Relaxed structures from a DFT study of interstitial H at the intrinsic stacking fault on (111) in BN (F-43m)

They can include metastable forms and reference structures, such as a clean host or a free molecule. Learned potentials proposed many of the starting structures, and made any amorphous part.

A guest at one site (B132HN132, charge +1), relaxed in r2SCAN:
265
Lattice="7.6573 -4.4209 0 0 8.8419 0 0 0 22.9619" pbc="T T T"
N 6.38 -2.211 1.539
N 2.552 -0.001 1.538
N 5.104 -0.001 1.539
N 7.656 -0.001 1.539
N 1.275 2.209 1.538
N 3.828 2.21 1.539
N 6.38 2.209 1.539
N 2.552 4.42 1.539
N 5.104 4.42 1.539
N 7.656 4.42 1.538
N 1.275 6.63 1.539
N 3.828 6.63 1.539
B 7.656 -2.948 2.053
B 3.827 -0.738 2.053
B 6.379 -0.738 2.054
B 2.552 1.473 2.053
B 5.104 1.473 2.054
B 7.656 1.472 2.054
B 1.275 3.683 2.053
B 3.828 3.683 2.054
B 6.38 3.683 2.053
B 2.551 5.893 2.053
B 5.103 5.894 2.054
B 1.275 8.103 2.053
N 7.654 -2.949 3.619
N 3.826 -0.739 3.619
N 6.378 -0.738 3.62
N 2.551 1.472 3.619
N 5.104 1.472 3.621
N 7.655 1.471 3.62
N 1.274 3.682 3.619
N 3.827 3.683 3.621
N 6.379 3.682 3.62
N 2.55 5.892 3.62
N 5.102 5.893 3.62
N 1.274 8.102 3.619
B 5.101 -1.475 4.133
B 7.654 -1.475 4.131
B 1.274 0.735 4.129
B 3.828 0.735 4.131
B 6.379 0.735 4.135
B 2.551 2.946 4.131
B 5.103 2.946 4.133
B 7.654 2.944 4.131
B 1.274 5.154 4.133
B 3.826 5.156 4.135
B 6.377 5.156 4.131
B 2.55 7.365 4.131
N 5.099 -1.475 5.704
N 7.652 -1.475 5.701
N 1.273 0.734 5.697
N 3.827 0.735 5.701
N 6.378 0.734 5.707
N 2.551 2.946 5.701
N 5.103 2.946 5.705
N 7.653 2.942 5.701
N 1.273 5.153 5.704
N 3.825 5.155 5.707
N 6.375 5.156 5.701
N 2.55 7.363 5.701
B 6.372 -2.21 6.208
B 2.552 -0.005 6.201
B 5.102 -0.002 6.219
B 7.653 -0.002 6.219
B 1.272 2.212 6.201
B 3.829 2.21 6.209
B 6.377 2.206 6.219
B 2.55 4.419 6.219
B 5.1 4.418 6.219
B 7.65 4.416 6.201
B 1.273 6.623 6.208
B 3.825 6.628 6.219
N 6.37 -2.21 7.781
N 2.551 -0.006 7.772
N 5.101 -0.003 7.795
N 7.654 -0.003 7.794
N 1.271 2.211 7.772
N 3.828 2.209 7.784
N 6.376 2.206 7.795
N 2.549 4.419 7.795
N 5.099 4.417 7.795
N 7.648 4.415 7.771
N 1.272 6.621 7.781
N 3.825 6.629 7.794
B 7.633 -2.94 8.246
B 2.561 1.478 8.246
B 1.271 8.079 8.246
B 3.831 -0.743 8.306
B 6.378 -0.737 8.31
B 5.102 1.468 8.311
B 7.65 1.469 8.311
B 1.273 3.688 8.306
B 3.823 3.683 8.311
B 6.37 3.677 8.306
B 2.551 5.891 8.31
B 5.098 5.89 8.311
N 7.647 -2.953 9.844
N 2.538 1.465 9.847
N 1.267 8.098 9.844
N 3.827 -0.739 9.883
N 6.383 -0.743 9.882
N 5.094 1.468 9.885
N 7.654 1.475 9.883
N 1.274 3.683 9.883
N 3.819 3.676 9.885
N 6.374 3.679 9.881
N 2.548 5.898 9.882
N 5.105 5.89 9.883
B 1.24 0.715 9.97
B 2.563 -1.476 10.408
B 5.107 -1.479 10.414
B 3.832 0.723 10.412
B 6.378 0.734 10.413
B 5.097 2.942 10.415
B 7.639 2.943 10.409
B 0.004 2.956 10.408
B 2.543 2.956 10.412
B 6.369 5.143 10.409
B 1.274 5.162 10.414
B 3.825 5.156 10.413
H 1.62 0.935 11.288
N 6.391 -3.682 11.986
N 2.551 -1.468 11.987
N 5.105 -1.472 11.988
N 3.823 0.741 11.999
N 6.383 0.737 11.986
N 0.005 2.942 11.987
N 2.553 2.939 11.999
N 5.108 2.949 11.989
N 1.278 5.156 11.988
N 3.83 5.158 11.986
N 0.007 7.375 11.986
N 1.292 0.745 12.211
B 5.105 -2.945 12.523
B 3.832 -0.736 12.53
B 6.381 -0.734 12.524
B 5.113 1.476 12.526
B 1.279 3.686 12.53
B 3.836 3.689 12.526
B 6.385 3.686 12.525
B 0.003 5.893 12.523
B 2.555 5.892 12.524
B 7.635 -2.927 12.564
B 2.604 1.503 12.628
B 1.283 8.074 12.564
N 5.108 -2.945 14.092
N 7.652 -2.939 14.117
N 3.832 -0.734 14.097
N 6.385 -0.734 14.092
N 2.578 1.488 14.147
N 5.113 1.476 14.095
N 1.281 3.685 14.097
N 3.835 3.689 14.095
N 6.387 3.687 14.094
N 0.004 5.896 14.092
N 2.557 5.896 14.092
N 1.281 8.096 14.117
B 6.379 -3.683 14.633
B 2.56 -1.477 14.634
B 5.109 -1.472 14.624
B 3.847 0.737 14.646
B 6.387 0.738 14.624
B 0.001 2.955 14.634
B 2.562 2.962 14.646
B 5.111 2.95 14.625
B 1.28 5.16 14.624
B 3.833 5.161 14.624
B 0 7.365 14.633
B 1.281 0.739 14.651
N 6.382 -3.684 16.182
N 2.558 -1.474 16.183
N 5.11 -1.473 16.178
N 1.28 0.738 16.189
N 3.839 0.736 16.189
N 6.386 0.738 16.178
N 5.109 2.949 16.179
N 0.004 2.952 16.183
N 2.557 2.955 16.189
N 1.28 5.161 16.178
N 3.833 5.16 16.178
N 0.001 7.368 16.182
B 3.834 -2.21 16.706
B 6.384 -2.209 16.706
B 0.001 0 16.709
B 2.559 -0.001 16.71
B 5.112 0 16.708
B 1.279 2.216 16.71
B 3.835 2.213 16.709
B 6.384 2.211 16.706
B 0.004 4.424 16.706
B 2.556 4.427 16.708
B 5.107 4.422 16.706
B 1.28 6.632 16.706
N 3.832 -2.21 18.26
N 6.384 -2.21 18.26
N 0.002 0.001 18.261
N 2.556 0.001 18.262
N 5.11 0 18.262
N 1.279 2.212 18.262
N 3.832 2.212 18.262
N 6.383 2.211 18.26
N 0.003 4.423 18.26
N 2.555 4.424 18.262
N 5.107 4.422 18.26
N 1.279 6.633 18.26
B 5.107 -2.947 18.783
B 1.279 -0.736 18.783
B 3.832 -0.737 18.784
B 6.384 -0.736 18.783
B 0.002 1.475 18.783
B 2.555 1.475 18.784
B 5.108 1.474 18.784
B 1.279 3.686 18.784
B 3.831 3.686 18.784
B 6.383 3.684 18.783
B 0.002 5.896 18.783
B 2.555 5.896 18.783
N 5.107 -2.947 20.34
N 1.278 -0.736 20.34
N 3.831 -0.737 20.34
N 6.383 -0.737 20.34
N 0.002 1.474 20.34
N 2.554 1.474 20.34
N 5.107 1.474 20.34
N 1.278 3.685 20.34
N 3.83 3.685 20.34
N 6.382 3.684 20.34
N 0.002 5.895 20.34
N 2.554 5.896 20.34
B 6.382 -3.684 20.86
B 2.554 -1.473 20.86
B 5.106 -1.474 20.86
B 1.277 0.737 20.86
B 3.83 0.737 20.86
B 6.383 0.737 20.86
B 0.001 2.948 20.86
B 2.554 2.948 20.86
B 5.106 2.947 20.86
B 1.278 5.158 20.86
B 3.83 5.158 20.86
B 0.001 7.368 20.86
N 6.381 -3.684 22.42
N 2.553 -1.474 22.42
N 5.105 -1.474 22.42
N 1.277 0.736 22.42
N 3.829 0.737 22.42
N 6.382 0.736 22.42
N 0 2.947 22.42
N 2.553 2.947 22.42
N 5.105 2.947 22.42
N 1.277 5.157 22.42
N 3.829 5.158 22.42
N 0 7.368 22.42
B 3.829 -2.211 22.937
B 6.381 -2.211 22.937
B 0 -0.001 22.937
B 2.552 0 22.937
B 5.105 0 22.937
B 1.276 2.21 22.937
B 3.829 2.21 22.937
B 6.381 2.21 22.937
B 0 4.42 22.937
B 2.553 4.42 22.937
B 5.105 4.421 22.937
B 1.276 6.631 22.937

A guest at one site (B132HN132, charge +1), relaxed in r2SCAN:
265
Lattice="7.6573 -4.4209 0 0 8.8419 0 0 0 22.9619" pbc="T T T"
N 7.656 -4.421 1.546
N 3.828 -2.21 1.545
N 6.38 -2.21 1.546
N 2.552 0 1.546
N 5.104 0 1.545
N 7.656 0.001 1.546
N 1.275 2.211 1.546
N 3.827 2.21 1.546
N 6.38 2.21 1.546
N 2.552 4.422 1.546
N 5.103 4.421 1.546
N 1.275 6.632 1.546
B 5.104 -2.947 2.065
B 7.656 -2.947 2.065
B 1.275 -0.737 2.065
B 3.828 -0.737 2.065
B 6.38 -0.737 2.065
B 2.552 1.474 2.065
B 5.104 1.474 2.065
B 7.656 1.474 2.065
B 1.275 3.685 2.065
B 3.828 3.684 2.065
B 6.38 3.684 2.065
B 2.552 5.895 2.065
N 5.105 -2.947 3.626
N 1.276 -0.737 3.626
N 3.828 -0.737 3.625
N 6.381 -0.737 3.626
N 0 1.474 3.626
N 2.552 1.473 3.626
N 5.105 1.473 3.626
N 1.276 3.684 3.626
N 3.828 3.684 3.626
N 6.381 3.684 3.626
N 0 5.894 3.626
N 2.552 5.894 3.626
B 6.381 -3.684 4.142
B 2.552 -1.474 4.142
B 5.105 -1.474 4.142
B 1.276 0.737 4.142
B 3.829 0.737 4.142
B 6.381 0.737 4.142
B 0 2.947 4.142
B 2.552 2.947 4.142
B 5.105 2.947 4.142
B 1.276 5.158 4.142
B 3.829 5.158 4.142
B 0 7.368 4.142
N 6.381 -3.684 5.706
N 2.553 -1.474 5.706
N 5.105 -1.474 5.706
N 1.277 0.736 5.706
N 3.829 0.736 5.706
N 6.381 0.736 5.706
N 0 2.947 5.706
N 2.553 2.947 5.706
N 5.105 2.947 5.706
N 1.277 5.157 5.706
N 3.829 5.157 5.706
N 0 7.368 5.706
B 3.829 -2.211 6.221
B 6.381 -2.211 6.22
B 0 -0.001 6.22
B 2.553 -0.001 6.22
B 5.105 0 6.221
B 1.277 2.21 6.22
B 3.83 2.21 6.22
B 6.382 2.21 6.221
B 0 4.42 6.221
B 2.553 4.42 6.221
B 5.105 4.421 6.221
B 1.277 6.63 6.22
N 3.829 -2.212 7.788
N 6.381 -2.211 7.788
N 0.001 -0.001 7.787
N 2.554 -0.001 7.787
N 5.106 -0.001 7.788
N 1.277 2.21 7.787
N 3.83 2.21 7.788
N 6.382 2.209 7.788
N 0.001 4.42 7.788
N 2.554 4.42 7.788
N 5.106 4.42 7.788
N 1.277 6.63 7.788
B 5.105 -2.948 8.301
B 3.831 -0.738 8.299
B 6.381 -0.737 8.301
B 0 1.473 8.296
B 2.555 1.473 8.296
B 5.107 1.473 8.301
B 1.277 3.684 8.299
B 3.831 3.684 8.301
B 6.381 3.683 8.299
B 0.001 5.892 8.301
B 2.554 5.892 8.301
B 1.277 8.103 8.296
N 3.832 -0.739 9.869
N 6.382 -0.737 9.871
N 0.001 1.473 9.867
N 2.555 1.473 9.867
N 5.108 1.473 9.871
N 1.278 3.685 9.869
N 3.831 3.684 9.871
N 6.381 3.682 9.869
N 0.001 5.892 9.871
N 2.555 5.892 9.871
N 5.105 5.893 9.871
N 1.278 8.103 9.867
B 5.108 -1.476 10.39
B 1.278 0.735 10.36
B 3.837 0.733 10.38
B 6.383 0.735 10.392
B 5.105 2.945 10.391
B 7.654 2.942 10.38
B 0.001 2.952 10.38
B 2.555 2.953 10.38
B 1.278 5.158 10.391
B 3.83 5.156 10.392
B 6.377 5.154 10.38
B 2.56 7.363 10.38
N 5.106 -1.475 11.978
N 7.656 -1.468 11.964
N 1.279 0.735 11.96
N 3.839 0.735 11.963
N 6.383 0.735 11.979
N 5.108 2.947 11.978
N 7.654 2.939 11.963
N 2.558 2.953 11.963
N 1.278 5.155 11.978
N 3.831 5.156 11.979
N 6.376 5.156 11.964
N 2.559 7.36 11.963
B 7.623 -2.928 12.438
B 2.595 1.495 12.438
B 1.278 8.057 12.438
B 3.835 -0.741 12.497
B 6.38 -0.734 12.504
B 5.113 1.473 12.504
B 1.278 3.687 12.498
B 3.834 3.687 12.504
B 6.38 3.681 12.498
B 0 5.888 12.504
B 2.556 5.887 12.504
B 5.102 5.894 12.504
B 1.293 0.727 14.039
N 0 1.473 14.037
N 2.564 1.475 14.037
N 1.281 8.093 14.037
N 5.113 -2.953 14.087
N 3.834 -0.74 14.081
N 6.39 -0.742 14.087
N 5.102 1.468 14.086
N 1.278 3.686 14.082
N 3.823 3.679 14.087
N 6.38 3.681 14.082
N 0.001 5.901 14.087
N 2.555 5.899 14.086
B 2.57 -1.473 14.61
B 5.114 -1.479 14.615
B 3.836 0.721 14.61
B 6.383 0.736 14.616
B 5.098 2.941 14.616
B 0.013 2.959 14.613
B 2.542 2.957 14.613
B 7.643 2.951 14.613
B 6.377 5.14 14.612
B 1.278 5.166 14.616
B 3.83 5.156 14.616
H 1.116 0.83 15.453
N 6.389 -3.686 16.18
N 2.548 -1.465 16.173
N 5.107 -1.475 16.174
N 3.818 0.736 16.173
N 6.38 0.737 16.175
N 0.006 2.941 16.18
N 2.545 2.94 16.18
N 5.102 2.946 16.175
N 1.276 5.161 16.175
N 3.828 5.158 16.175
N 0.002 7.378 16.179
N 1.265 0.743 16.42
B 3.831 -2.211 16.704
B 6.381 -2.211 16.707
B 2.574 -0.013 16.75
B 5.106 -0.002 16.704
B 3.826 2.21 16.705
B 6.376 2.209 16.705
B -0.001 4.426 16.705
B 2.551 4.425 16.705
B 5.1 4.419 16.705
B 1.275 6.634 16.705
B 1.274 2.248 16.78
B 7.623 4.403 16.78
N 3.828 -2.21 18.261
N 6.38 -2.21 18.264
N 2.562 -0.006 18.29
N 5.104 0 18.261
N 7.656 0.004 18.263
N 1.274 2.233 18.305
N 3.825 2.21 18.263
N 6.377 2.21 18.263
N 2.55 4.424 18.263
N 5.101 4.42 18.263
N 7.636 4.411 18.305
N 1.275 6.634 18.263
B 7.648 -2.942 18.813
B 3.834 -0.74 18.802
B 6.38 -0.735 18.789
B 2.557 1.478 18.809
B 5.103 1.473 18.789
B 7.654 1.476 18.79
B 1.274 3.698 18.809
B 3.825 3.686 18.79
B 6.368 3.678 18.809
B 2.552 5.897 18.789
B 5.102 5.894 18.789
B 1.274 8.099 18.809
N 6.38 -0.736 20.345
N 5.102 1.473 20.345
N 7.655 1.476 20.346
N 3.825 3.685 20.346
N 2.551 5.897 20.345
N 5.103 5.895 20.345
N 7.653 -2.945 20.356
N 3.831 -0.739 20.351
N 2.553 1.475 20.354
N 1.274 3.693 20.356
N 6.372 3.681 20.356
N 1.275 8.104 20.354
B 2.553 -1.474 20.875
B 5.105 -1.474 20.873
B 7.655 -1.469 20.876
B 1.275 0.737 20.877
B 3.829 0.736 20.875
B 6.379 0.738 20.87
B 5.1 2.946 20.875
B 7.653 2.946 20.876
B 2.551 2.951 20.876
B 1.274 5.162 20.875
B 3.827 5.159 20.87
B 6.376 5.157 20.876
N 2.552 -1.474 22.429
N 5.105 -1.474 22.428
N 7.655 -1.472 22.429
N 1.275 0.737 22.429
N 3.828 0.737 22.429
N 6.38 0.737 22.426
N 2.551 2.949 22.429
N 5.101 2.947 22.429
N 7.655 2.947 22.429
N 1.275 5.161 22.429
N 3.827 5.158 22.426
N 6.378 5.158 22.429
B 3.828 -2.21 22.949
B 5.104 0 22.949
B 7.656 0.002 22.95
B 6.379 2.21 22.95
B 2.551 4.422 22.95
B 5.102 4.421 22.95
B 6.38 -2.21 22.951
B 2.552 0 22.95
B 1.275 2.212 22.951
B 3.827 2.211 22.951
B 7.655 4.421 22.951
B 1.275 6.632 22.951

A guest at one site (B132HN132, charge +1), relaxed in r2SCAN:
265
Lattice="7.6573 -4.4209 0 0 8.8419 0 0 0 22.9619" pbc="T T T"
H 1.277 1.756 0.869
N 0.005 4.413 1.547
N 2.548 4.413 1.547
N 6.39 -2.214 1.56
N 0 0.006 1.56
N 2.552 0.006 1.56
N 5.108 -0.003 1.552
N 3.82 2.207 1.56
N 6.381 2.209 1.552
N 5.101 4.418 1.552
N 1.276 6.634 1.552
N 3.829 6.63 1.552
N 1.276 2.179 1.776
B 3.835 -0.742 2.083
B 6.382 -0.739 2.082
B 5.11 1.469 2.083
B 1.276 3.708 2.101
B 3.827 3.681 2.082
B 6.375 3.679 2.083
B 0.001 5.896 2.08
B 2.551 5.896 2.08
B 5.1 5.89 2.083
B 1.276 8.102 2.086
B 7.615 -2.972 2.166
B 2.595 1.449 2.166
N 3.832 -0.743 3.641
N 6.383 -0.741 3.639
N 5.108 1.468 3.641
N 3.827 3.68 3.639
N 6.378 3.678 3.641
N 0.001 5.891 3.636
N 2.552 5.891 3.636
N 5.102 5.889 3.641
N 1.276 8.102 3.642
N 7.637 -2.963 3.685
N 2.573 1.458 3.685
N 1.276 3.685 3.651
B 5.105 -1.48 4.167
B 7.651 -1.475 4.183
B 1.276 0.723 4.191
B 3.842 0.725 4.188
B 6.383 0.733 4.166
B 2.559 2.946 4.183
B 5.105 2.941 4.167
B 7.656 2.942 4.167
B 6.368 5.146 4.188
B 1.276 5.159 4.172
B 3.826 5.154 4.166
B 2.554 7.363 4.167
N 5.106 -1.479 5.722
N 7.657 -1.476 5.729
N 1.276 0.73 5.733
N 3.836 0.728 5.733
N 6.383 0.733 5.722
N 2.553 2.945 5.729
N 5.104 2.942 5.722
N 6.374 5.149 5.733
N 1.276 5.156 5.724
N 3.827 5.154 5.722
N -0.001 7.364 5.722
N 2.553 7.364 5.722
B 6.381 2.206 6.247
B 1.276 6.629 6.248
B 3.829 6.627 6.247
B 6.379 -2.215 6.252
B 2.555 -0.007 6.254
B 5.109 -0.006 6.252
B 1.276 2.207 6.253
B 3.831 2.206 6.252
B 0 4.419 6.25
B 2.552 4.419 6.25
B 5.101 4.415 6.252
B 7.655 4.414 6.254
N 6.381 -2.214 7.805
N 2.553 -0.004 7.806
N 5.107 -0.004 7.806
N 1.276 2.208 7.805
N 3.829 2.207 7.805
N 6.381 2.207 7.803
N 0 4.419 7.804
N 2.552 4.419 7.804
N 5.103 4.417 7.806
N 7.656 4.417 7.806
N 1.276 6.629 7.803
N 3.829 6.628 7.803
B 3.83 -0.74 8.327
B 6.382 -0.74 8.328
B 0 1.471 8.327
B 2.553 1.471 8.327
B 5.106 1.471 8.327
B 1.276 3.682 8.327
B 3.828 3.681 8.328
B 6.38 3.681 8.327
B 0 5.893 8.326
B 2.552 5.893 8.326
B 5.104 5.892 8.327
B 1.276 8.102 8.327
N 3.829 -0.739 9.883
N 6.382 -0.739 9.884
N 0 1.472 9.883
N 2.553 1.472 9.883
N 5.105 1.472 9.883
N 1.276 3.683 9.883
N 3.828 3.682 9.884
N 6.381 3.682 9.883
N 0 5.893 9.883
N 2.552 5.893 9.883
N 5.105 5.893 9.883
N 1.276 8.103 9.883
B 5.105 -1.475 10.408
B 1.276 0.735 10.408
B 3.829 0.735 10.407
B 6.381 0.736 10.408
B 0 2.946 10.408
B 2.552 2.946 10.408
B 5.105 2.946 10.408
B 1.276 5.157 10.407
B 3.828 5.157 10.408
B 6.381 5.156 10.407
B 0 7.367 10.408
B 2.553 7.367 10.408
N 6.381 -3.684 11.979
N 2.553 -1.474 11.979
N 5.105 -1.474 11.98
N 1.276 0.737 11.98
N 3.829 0.737 11.979
N 6.381 0.737 11.979
N 0 2.947 11.98
N 2.552 2.947 11.98
N 5.105 2.947 11.98
N 1.276 5.158 11.979
N 3.829 5.158 11.979
N 0 7.368 11.979
B 5.105 -2.947 12.505
B 1.276 -0.737 12.505
B 3.829 -0.736 12.505
B 6.381 -0.736 12.505
B 0 1.474 12.505
B 2.552 1.474 12.505
B 5.105 1.474 12.505
B 1.276 3.685 12.505
B 3.829 3.685 12.505
B 6.381 3.684 12.505
B 0 5.895 12.505
B 2.553 5.895 12.505
N 5.105 -2.945 14.079
N 1.276 -0.736 14.079
N 3.828 -0.735 14.079
N 6.381 -0.735 14.079
N 0 1.475 14.079
N 2.552 1.475 14.079
N 5.105 1.476 14.079
N 1.276 3.686 14.079
N 3.829 3.686 14.079
N 6.381 3.686 14.079
N 0 5.896 14.079
N 2.553 5.896 14.079
B 6.381 -3.682 14.597
B 2.553 -1.472 14.597
B 5.104 -1.471 14.597
B 1.276 0.738 14.597
B 3.829 0.739 14.597
B 6.381 0.739 14.597
B 0 2.95 14.597
B 2.553 2.95 14.597
B 5.105 2.95 14.597
B 1.276 5.16 14.597
B 3.829 5.16 14.597
B 0 7.37 14.597
N 6.381 -3.681 16.162
N 2.553 -1.471 16.163
N 5.104 -1.47 16.163
N 1.276 0.739 16.162
N 3.829 0.74 16.162
N 6.38 0.741 16.163
N -0.001 2.951 16.162
N 2.553 2.951 16.162
N 5.106 2.951 16.163
N 1.276 5.161 16.162
N 3.83 5.162 16.163
N 0 7.371 16.163
B 3.829 -2.207 16.677
B 6.38 -2.207 16.674
B 0 0.002 16.674
B 2.553 0.002 16.674
B 5.104 0.004 16.676
B 7.656 0.005 16.674
B 1.276 2.214 16.672
B 3.83 2.214 16.674
B 6.381 2.214 16.677
B 2.554 4.426 16.674
B 5.106 4.425 16.676
B 1.276 6.634 16.676
N 3.829 -2.206 18.249
N 6.379 -2.205 18.243
N -0.001 0.002 18.244
N 2.553 0.002 18.244
N 5.103 0.006 18.246
N 7.656 0.007 18.243
N 1.276 2.215 18.24
N 3.831 2.216 18.243
N 6.381 2.215 18.249
N 2.554 4.427 18.243
N 5.107 4.427 18.246
N 1.276 6.635 18.247
B 7.653 -2.944 18.744
B 2.556 1.477 18.744
B 1.276 3.694 18.744
B 5.104 -2.942 18.761
B 1.276 -0.736 18.752
B 3.829 -0.733 18.761
B 6.376 -0.729 18.751
B 5.106 1.479 18.761
B 7.656 1.48 18.761
B 3.833 3.692 18.751
B 6.38 3.688 18.761
B 2.553 5.901 18.761
N 5.104 -2.942 20.337
N 7.653 -2.943 20.315
N 1.276 -0.735 20.327
N 3.83 -0.732 20.338
N 6.375 -0.728 20.324
N 2.557 1.478 20.315
N 5.105 1.479 20.337
N 1.276 3.695 20.314
N 3.834 3.693 20.324
N 6.38 3.689 20.338
N 0 5.902 20.337
N 2.553 5.902 20.337
B 7.639 -1.456 20.791
B 1.276 0.729 20.79
B 3.835 0.739 20.849
B 2.571 2.965 20.791
B 1.276 5.172 20.848
B 6.374 5.159 20.849
B 2.556 -1.467 20.854
B 5.104 -1.471 20.854
B 6.382 0.746 20.853
B 5.106 2.95 20.854
B 7.654 2.954 20.854
B 3.828 5.167 20.853
N 6.378 -3.681 22.424
N 2.552 -1.46 22.428
N 5.113 -1.473 22.428
N 3.832 0.74 22.424
N 6.386 0.74 22.425
N 1.276 0.755 22.389
N 5.097 2.948 22.428
N 0 2.959 22.39
N 2.552 2.959 22.39
N 1.276 5.169 22.421
N 3.824 5.161 22.425
N 0 7.382 22.428
B 1.276 2.256 22.525
B 2.573 0.005 22.949
B 0.007 4.441 22.945
B 2.545 4.441 22.945
B 7.637 4.426 22.949
B 3.83 -2.207 22.952
B 6.377 -2.222 22.952
B 5.113 -0.001 22.953
B 3.833 2.199 22.952
B 6.379 2.214 22.952
B 5.096 4.42 22.953
B 1.276 6.645 22.952
